Relaxed surfaces of MnGe2 (I4/mcm)

Miller indices refer to the conventional cell with roughly a = 6.0 Å, c = 5.0 Å. A slab's termination, or an adsorbate's site, needn't be the most stable one. Unless it was free, the lattice is the bulk crystal's, which may come from another functional.

A (101) slab (24 Ge and 12 Mn atoms), relaxed in r2SCAN:
36
Lattice="4.9437 0 0 2.3739 9.5488 0 0 0 24.6567" pbc="T T F"
Ge 1.85 0.221 7.3
Ge 5.509 4.995 7.3
Mn 4.293 0.577 7.394
Mn 3.008 5.351 7.394
Ge 3.099 2.84 7.698
Ge 6.758 7.614 7.698
Ge 0.723 2.277 8.89
Ge 4.382 7.051 8.89
Mn 4.277 4.361 9.477
Mn 2.992 9.136 9.477
Ge 3.124 0.249 9.792
Ge 1.839 5.023 9.792
Ge 3.098 2.612 10.919
Ge 6.756 7.386 10.919
Mn 5.579 3.296 11.361
Mn 4.294 8.07 11.361
Ge 0.558 0.745 11.719
Ge 4.217 5.52 11.719
Ge 3.297 0.09 12.937
Ge 2.012 4.865 12.937
Mn 1.935 2.314 13.296
Mn 5.594 7.089 13.296
Ge 4.416 2.998 13.737
Ge 3.131 7.773 13.737
Ge 0.731 0.587 14.865
Ge 4.39 5.362 14.865
Mn 3.237 1.249 15.179
Mn 1.952 6.023 15.179
Ge 1.847 3.333 15.767
Ge 5.505 8.108 15.767
Ge 4.414 2.77 16.959
Ge 3.129 7.545 16.959
Mn 4.505 0.259 17.263
Mn 3.221 5.034 17.263
Ge 2.004 0.615 17.356
Ge 5.663 5.389 17.356

A (110) slab (16 Ge and 8 Mn atoms, net moment 1.6 μB), relaxed in r2SCAN with the first 12 atoms held:
24
Lattice="4.9437 0 0 -2.3739 4.3364 0 0 0 29.9584" pbc="T T F"
Ge 3.114 1.084 11.394
Mn 0.642 1.084 12.184
Mn 1.927 3.252 12.184
Ge -0.545 3.252 12.975
Ge 4.234 0.42 14.311
Ge 1.994 1.748 14.311
Ge -0.545 3.252 15.647
Mn 0.642 1.084 16.438
Mn 1.927 3.252 16.438
Ge 3.114 1.084 17.228
Ge 0.576 2.589 18.565
Ge -1.665 3.916 18.565
Ge -0.545 3.252 7.229
Mn 0.642 1.084 7.989
Mn 1.927 3.252 7.989
Ge 3.114 1.084 8.52
Ge 0.558 2.599 10.094
Ge -1.648 3.906 10.094
Ge 3.114 1.084 19.94
Mn 0.642 1.084 20.685
Mn 1.927 3.252 20.685
Ge -0.545 3.252 21.306
Ge 4.309 0.376 22.846
Ge 1.919 1.792 22.846

A (312) slab (32 Ge and 16 Mn atoms), relaxed in r2SCAN:
48
Lattice="4.9437 0 0 -0.1959 12.1488 0 0 0 26.4265" pbc="T T F"
Mn 0.403 11.579 7.124
Ge 2.85 11.923 7.458
Ge 0.041 1.72 7.669
Ge 1.565 7.414 8.321
Ge 4.239 9.536 8.255
Mn 4.176 3.862 8.609
Mn 1.738 9.91 8.691
Ge 1.717 4.194 9.13
Ge 4.261 6.284 9.112
Ge 2.956 1.691 9.478
Ge 0.39 11.821 9.784
Mn 3.036 8.296 10.119
Mn 0.521 2.183 10.244
Ge 3.094 10.869 10.635
Ge 0.581 8.783 10.757
Ge 1.782 6.15 10.968
Ge 4.2 4.202 11.259
Mn 1.955 0.67 11.712
Mn 4.268 6.739 11.685
Ge 1.938 3.277 12.095
Ge 4.402 1.206 12.329
Ge 0.568 10.676 12.65
Ge 2.951 8.687 12.743
Mn 0.624 5.211 13.205
Mn 3.036 11.23 13.22
Ge 0.708 7.755 13.682
Ge 3.092 5.765 13.776
Ge 4.397 3.087 14.096
Ge 1.917 1.016 14.33
Mn 1.9 3.622 14.713
Mn 4.335 9.702 14.74
Ge 4.599 0.091 15.166
Ge 1.877 10.291 15.458
Ge 3.078 7.658 15.668
Ge 0.566 5.572 15.79
Mn 3.334 2.109 16.182
Mn 0.624 8.145 16.306
Ge 3.269 4.621 16.642
Ge 0.899 2.601 16.946
Ge 2.138 0.098 17.295
Ge 4.341 10.156 17.313
Mn 1.922 6.531 17.734
Mn 4.622 0.43 17.816
Ge 2.094 9.027 18.105
Ge 4.364 6.906 18.17
Ge 3.816 2.572 18.757
Ge 0.809 4.518 18.967
Mn 3.256 4.862 19.301

A (112) slab (24 Ge and 12 Mn atoms), relaxed in r2SCAN:
36
Lattice="4.9437 0 0 0 8.5073 0 0 0 26.4487" pbc="T T F"
Ge 4.367 6.38 7.286
Mn 0.684 0.058 7.713
Mn 0.684 4.195 7.713
Ge 3.185 0.737 7.791
Ge 3.185 3.515 7.791
Ge 2.034 6.38 8.421
Ge 0.604 2.126 9.294
Ge 4.384 4.998 9.876
Ge 4.384 7.762 9.876
Mn 1.922 4.264 9.975
Mn 1.922 8.497 9.976
Ge 3.242 2.127 10.497
Ge 1.822 6.38 11.403
Ge 0.756 0.807 12.123
Ge 0.756 3.447 12.123
Mn 3.205 4.264 12.144
Mn 3.204 8.496 12.144
Ge 4.616 6.38 12.84
Ge 3.094 2.127 13.609
Mn 4.505 0.011 14.305
Mn 4.505 4.243 14.305
Ge 2.01 5.061 14.326
Ge 2.01 7.7 14.326
Ge 0.943 2.127 15.045
Ge 4.468 6.381 15.951
Mn 0.843 0.01 16.473
Mn 0.843 4.244 16.473
Ge 3.325 0.745 16.573
Ge 3.325 3.509 16.573
Ge 2.161 6.381 17.154
Ge 0.732 2.127 18.028
Mn 2.081 4.313 18.735
Ge 4.525 4.992 18.658
Ge 4.524 7.77 18.658
Mn 2.081 8.45 18.735
Ge 3.343 2.127 19.162
